Relaxed point defects in La2BiN (P4/nmm)

Each is one defect in a periodic cell, named by the atoms that it adds and removes. Nearby atoms may have rearranged, and its site needn't be the most stable one. Unless it was free, the lattice is the bulk crystal's, which may come from another functional.

One interstitial H atom (Bi8HLa16N8), relaxed in r2SCAN+rVV10 with the lattice free:
33
Lattice="9.6524 0 0 -4.8263 -4.8262 9.4758 -0.0001 -19.3048 18.9516" pbc="T T T"
La 3.641 -6.056 6.346
La 8.468 -6.056 6.339
Bi 1.215 -3.629 6.617
Bi 6.068 -3.629 6.617
N -1.185 -6.056 8.607
N 3.641 -6.056 8.612
La -1.185 -8.357 9.479
La 3.641 -8.436 9.457
La 1.261 -6.056 9.457
La 6.021 -6.056 9.457
N 1.231 -8.466 10.304
N 6.051 -8.466 10.304
Bi -1.185 -10.882 12.343
Bi 3.641 -10.882 12.301
La -3.6 -8.467 12.561
La 1.23 -8.467 12.561
La 3.641 -15.708 15.836
La 8.467 -15.708 15.815
Bi 1.242 -13.309 16.093
Bi 6.041 -13.309 16.093
N -1.185 -15.708 18.083
N 3.641 -15.708 18.194
La 8.467 -18.154 18.933
La 3.641 -18.233 18.955
La -3.486 -15.708 18.955
La 1.116 -15.708 18.955
H 3.641 -15.708 19.247
N 1.225 -18.125 19.78
N 6.058 -18.125 19.78
Bi -1.185 -20.534 21.822
Bi 3.641 -20.534 21.777
La -3.596 -18.123 22.037
La 1.226 -18.123 22.037
